Relaxed structures: P4/nmm BiOCl(001) on P63/mmc MoSe2(0001)

3 cells of BiOCl(001) on 5 of MoSe2(0001), with [110] along [1-100]; the film is strained by +4.1% and +0.2% in the plane and −2.6% along its normal. The learned potential PET-MAD placed the film on the substrate, for up to three pairs of terminations. DFT then relaxed up to 6 Å on each side of the interface, with the rest of the substrate held and the rest of the film rigid, and the same atoms of each slab alone.

The interface (18 Bi, 18 Cl, 20 Mo, 18 O and 40 Se atoms), relaxed in r2SCAN+rVV10:
114
Lattice="0 5.733 0 -8.2749 -2.8665 0 0 0 60.48" pbc="T T F"
Se -6.615 -1.911 7.473
Se -8.27 0.955 7.473
Se -4.96 0.955 7.473
Se -1.65 0.955 7.473
Se -3.305 3.822 7.473
Mo -8.272 -0.956 9.128
Mo -4.962 -0.956 9.128
Mo -6.617 1.91 9.128
Mo -3.307 1.91 9.128
Mo -1.652 4.777 9.128
Se -6.617 -1.912 10.777
Se -8.273 0.954 10.777
Se -4.963 0.954 10.777
Se -1.653 0.954 10.777
Se -3.308 3.821 10.777
Se -4.965 -0.956 14.062
Se -6.62 1.911 14.062
Se -3.31 1.911 14.062
Se 0 1.911 14.062
Se -1.655 4.777 14.062
Mo -6.62 -1.911 15.721
Mo -4.965 0.956 15.721
Mo -1.655 0.956 15.721
Mo -3.31 3.822 15.721
Mo 0 3.822 15.721
Se -4.965 -0.956 17.38
Se -6.62 1.911 17.38
Se -3.31 1.911 17.38
Se 0 1.911 17.38
Se -1.655 4.777 17.38
Se -6.62 -1.911 20.624
Se -4.965 0.956 20.624
Se -1.655 0.956 20.624
Se -3.31 3.822 20.624
Se 0 3.822 20.624
Mo -4.965 -0.956 22.284
Mo -6.62 1.911 22.284
Mo -3.31 1.911 22.284
Mo 0 1.911 22.284
Mo -1.655 4.777 22.284
Se -6.62 -1.911 23.943
Se -4.965 0.956 23.943
Se -1.655 0.956 23.943
Se -3.31 3.822 23.943
Se 0 3.822 23.943
Se -4.986 -0.935 27.181
Se -6.636 1.929 27.183
Se -3.33 1.936 27.178
Se -0.013 1.933 27.179
Se -1.671 4.803 27.178
Mo -6.638 -1.894 28.84
Mo -4.981 0.975 28.839
Mo -1.672 0.985 28.831
Mo -3.328 3.849 28.833
Mo -0.019 3.844 28.837
Se -4.984 -0.94 30.493
Se -6.637 1.92 30.494
Se -3.324 1.944 30.487
Se -0.018 1.931 30.491
Se -1.675 4.815 30.486
Cl -6.807 -2.266 33.659
Cl -4.052 0.532 33.663
Cl -1.292 3.365 33.663
Bi -6.807 0.539 34.974
Bi -1.291 0.568 34.973
Bi -4.05 3.425 34.974
O -8.187 -0.882 36.188
O -5.431 -0.878 36.189
O -2.674 -0.887 36.188
O -8.188 1.986 36.187
O -5.426 1.987 36.188
O -2.667 1.979 36.189
Bi -6.808 -2.323 37.408
Bi -4.048 0.555 37.408
Bi -1.291 3.427 37.407
Cl -6.808 0.548 38.705
Cl -1.292 0.548 38.705
Cl -4.05 3.415 38.705
Cl -6.809 -2.314 40.811
Cl -4.051 0.553 40.811
Cl -1.292 3.419 40.811
Bi -6.812 0.55 42.112
Bi -1.295 0.55 42.112
Bi -4.054 3.417 42.112
O -8.191 -0.884 43.336
O -5.433 -0.885 43.338
O -2.675 -0.884 43.336
O -8.191 1.981 43.338
O -5.433 1.983 43.336
O -2.675 1.981 43.338
Bi -6.809 -2.317 44.562
Bi -4.051 0.55 44.562
Bi -1.293 3.416 44.562
Cl -6.808 0.548 45.862
Cl -1.292 0.548 45.862
Cl -4.05 3.415 45.862
Cl -6.809 -2.314 47.968
Cl -4.051 0.553 47.968
Cl -1.292 3.419 47.968
Bi -6.816 0.56 49.277
Bi -1.3 0.56 49.277
Bi -4.058 3.426 49.277
O -8.193 -0.877 50.491
O -5.433 -0.877 50.492
O -2.676 -0.877 50.491
O -8.191 1.989 50.492
O -5.435 1.989 50.491
O -2.675 1.989 50.492
Bi -6.813 -2.311 51.711
Bi -4.054 0.555 51.711
Bi -1.296 3.422 51.711
Cl -6.811 0.558 53.052
Cl -1.294 0.558 53.052
Cl -4.053 3.425 53.052

The strained slab of P4/nmm BiOCl(001) alone (18 Bi, 18 Cl and 18 O atoms), relaxed in r2SCAN+rVV10:
54
Lattice="0 5.733 0 -8.2749 -2.8665 0 0 0 33.6" pbc="T T F"
Cl -6.809 -2.318 7.085
Cl -4.053 0.549 7.083
Cl -1.291 3.416 7.084
Bi -6.809 0.549 8.427
Bi -1.292 0.549 8.426
Bi -4.051 3.415 8.425
O -8.188 -0.884 9.646
O -5.431 -0.884 9.646
O -2.672 -0.885 9.644
O -8.189 1.982 9.645
O -5.429 1.982 9.646
O -2.672 1.983 9.644
Bi -6.813 -2.314 10.86
Bi -4.053 0.553 10.86
Bi -1.296 3.419 10.86
Cl -6.806 0.545 12.17
Cl -1.289 0.545 12.17
Cl -4.048 3.411 12.17
Cl -6.807 -2.318 14.276
Cl -4.048 0.549 14.276
Cl -1.29 3.416 14.276
Bi -6.81 0.546 15.577
Bi -1.293 0.546 15.577
Bi -4.051 3.413 15.577
O -8.189 -0.888 16.801
O -5.431 -0.889 16.803
O -2.672 -0.888 16.801
O -8.189 1.977 16.803
O -5.431 1.979 16.801
O -2.672 1.977 16.803
Bi -6.807 -2.32 18.027
Bi -4.048 0.546 18.027
Bi -1.29 3.413 18.027
Cl -6.806 0.545 19.327
Cl -1.289 0.545 19.327
Cl -4.048 3.411 19.327
Cl -6.807 -2.318 21.433
Cl -4.048 0.549 21.433
Cl -1.29 3.416 21.433
Bi -6.814 0.556 22.742
Bi -1.297 0.556 22.742
Bi -4.056 3.422 22.742
O -8.191 -0.881 23.956
O -5.43 -0.881 23.958
O -2.674 -0.881 23.956
O -8.189 1.986 23.958
O -5.432 1.986 23.956
O -2.672 1.986 23.958
Bi -6.81 -2.315 25.176
Bi -4.052 0.551 25.176
Bi -1.294 3.418 25.176
Cl -6.809 0.555 26.517
Cl -1.292 0.555 26.517
Cl -4.05 3.421 26.517
